Relaxed structures from a DFT study of N(CH3)3 adsorbed on Al-terminated RuAl(100)

They can include metastable forms and reference structures, such as a clean host or a free molecule. Learned potentials proposed many of the starting structures, and made any amorphous part.

A slab (Al48C3H9NRu36), relaxed in rev-vdW-DF2 with the first 48 atoms held:
97
Lattice="10.7907 0 0 -4.1503 9.9606 0 0 0 27.5" pbc="T T F"
Al 0 0 6
Al 4.15 0.83 6
Al 8.3 1.66 6
Al 1.66 2.49 6
Al 5.81 3.32 6
Al -0.83 4.15 6
Al 3.32 4.98 6
Al 7.471 5.81 6
Al 0.83 6.64 6
Al 4.98 7.471 6
Al -1.66 8.3 6
Al 2.49 9.131 6
Ru 2.075 0.415 7.496
Ru 6.225 1.245 7.496
Ru -0.415 2.075 7.496
Ru 3.735 2.905 7.496
Ru 7.886 3.735 7.496
Ru 1.245 4.565 7.496
Ru 5.395 5.395 7.496
Ru -1.245 6.225 7.496
Ru 2.905 7.056 7.496
Ru 7.055 7.886 7.496
Ru 0.415 8.716 7.496
Ru 4.565 9.546 7.496
Al 0 0 8.993
Al 4.15 0.83 8.993
Al 8.3 1.66 8.993
Al 1.66 2.49 8.993
Al 5.81 3.32 8.993
Al -0.83 4.15 8.993
Al 3.32 4.98 8.993
Al 7.471 5.81 8.993
Al 0.83 6.64 8.993
Al 4.98 7.471 8.993
Al -1.66 8.3 8.993
Al 2.49 9.131 8.993
Ru 2.075 0.415 10.489
Ru 6.225 1.245 10.489
Ru -0.415 2.075 10.489
Ru 3.735 2.905 10.489
Ru 7.886 3.735 10.489
Ru 1.245 4.565 10.489
Ru 5.395 5.395 10.489
Ru -1.245 6.225 10.489
Ru 2.905 7.056 10.489
Ru 7.055 7.886 10.489
Ru 0.415 8.716 10.489
Ru 4.565 9.546 10.489
Al 0.013 0.003 11.967
Al 4.152 0.83 11.988
Al 8.288 1.658 11.968
Al 1.665 2.486 11.97
Al 5.805 3.312 11.969
Al -0.828 4.148 11.96
Al 3.323 4.968 11.967
Al 7.469 5.811 11.961
Al 0.828 6.653 11.967
Al 4.98 7.471 11.96
Al -1.655 8.308 11.97
Al 2.483 9.136 11.968
Ru -0.422 2.076 13.523
Ru 7.891 3.739 13.518
Ru 1.24 4.572 13.518
Ru 5.396 5.4 13.522
Ru -1.247 6.219 13.517
Ru 2.908 7.048 13.519
Ru 7.052 7.883 13.523
Ru 4.574 9.546 13.517
Ru 2.093 0.421 13.552
Ru 6.207 1.24 13.566
Ru 3.736 2.886 13.557
Ru 0.411 8.734 13.561
Al 0.01 0.002 14.78
Al 8.291 1.659 14.785
Al 1.648 2.5 14.779
Al 5.821 3.334 14.767
Al -0.829 4.15 14.791
Al 3.32 4.97 14.78
Al 7.47 5.81 14.791
Al 0.826 6.649 14.782
Al 4.978 7.472 14.79
Al -1.666 8.287 14.774
Al 2.51 9.118 14.763
Al 4.149 0.829 14.974
N 4.176 0.822 17.231
H 6.204 0.239 17.378
H 2.072 1.04 17.399
H 5.453 2.501 17.407
H 3.708 2.884 17.376
H 0.876 8.849 17.364
H -1.495 9.319 17.427
C 1.07 9.864 17.738
C 2.869 0.381 17.769
C 4.46 2.179 17.753
H 1.071 9.859 18.843
H 2.888 0.4 18.874
H 4.45 2.172 18.858

A slab (Al48C3H9NRu36), relaxed in rev-vdW-DF2 with the first 48 atoms held:
97
Lattice="10.7907 0 0 -4.1503 9.9606 0 0 0 27.5" pbc="T T F"
Al 0 0 6
Al 4.15 0.83 6
Al 8.3 1.66 6
Al 1.66 2.49 6
Al 5.81 3.32 6
Al -0.83 4.15 6
Al 3.32 4.98 6
Al 7.471 5.81 6
Al 0.83 6.64 6
Al 4.98 7.471 6
Al -1.66 8.3 6
Al 2.49 9.131 6
Ru 2.075 0.415 7.496
Ru 6.225 1.245 7.496
Ru -0.415 2.075 7.496
Ru 3.735 2.905 7.496
Ru 7.886 3.735 7.496
Ru 1.245 4.565 7.496
Ru 5.395 5.395 7.496
Ru -1.245 6.225 7.496
Ru 2.905 7.056 7.496
Ru 7.055 7.886 7.496
Ru 0.415 8.716 7.496
Ru 4.565 9.546 7.496
Al 0 0 8.993
Al 4.15 0.83 8.993
Al 8.3 1.66 8.993
Al 1.66 2.49 8.993
Al 5.81 3.32 8.993
Al -0.83 4.15 8.993
Al 3.32 4.98 8.993
Al 7.471 5.81 8.993
Al 0.83 6.64 8.993
Al 4.98 7.471 8.993
Al -1.66 8.3 8.993
Al 2.49 9.131 8.993
Ru 2.075 0.415 10.489
Ru 6.225 1.245 10.489
Ru -0.415 2.075 10.489
Ru 3.735 2.905 10.489
Ru 7.886 3.735 10.489
Ru 1.245 4.565 10.489
Ru 5.395 5.395 10.489
Ru -1.245 6.225 10.489
Ru 2.905 7.056 10.489
Ru 7.055 7.886 10.489
Ru 0.415 8.716 10.489
Ru 4.565 9.546 10.489
Al 0 0 11.968
Al 4.151 0.829 11.969
Al 8.3 1.66 11.969
Al 1.661 2.489 11.966
Al 5.811 3.32 11.969
Al -0.832 4.15 11.966
Al 3.323 4.98 11.966
Al 7.47 5.81 11.97
Al 0.829 6.643 11.966
Al 4.98 7.47 11.969
Al -1.661 8.301 11.969
Al 2.49 9.131 11.968
Ru 2.075 0.416 13.534
Ru 6.226 1.245 13.534
Ru -0.415 2.075 13.532
Ru 3.736 2.905 13.533
Ru 7.886 3.735 13.535
Ru 1.245 4.566 13.516
Ru 5.395 5.395 13.536
Ru -1.244 6.226 13.533
Ru 2.904 7.054 13.529
Ru 7.054 7.886 13.534
Ru 0.415 8.714 13.535
Ru 4.566 9.546 13.533
Al 0 0.001 14.796
Al 4.15 0.829 14.794
Al 8.301 1.661 14.796
Al 1.659 2.498 14.789
Al 5.81 3.32 14.796
Al -0.823 4.152 14.792
Al 3.313 4.98 14.793
Al 7.473 5.811 14.795
Al 0.832 6.634 14.796
Al 4.975 7.47 14.794
Al -1.66 8.299 14.795
Al 2.491 9.127 14.794
H 0.915 6.649 17.341
H 2.757 4.819 17.481
H 0.246 4.17 17.639
C 0.992 6.667 18.464
C 2.689 4.972 18.59
C 0.363 4.364 18.734
H 1.743 7.426 18.726
H 3.427 5.737 18.869
H 0.012 6.98 18.852
N 1.363 5.381 19.01
H 2.962 4.022 19.072
H -0.613 4.682 19.129
H 0.646 3.418 19.216
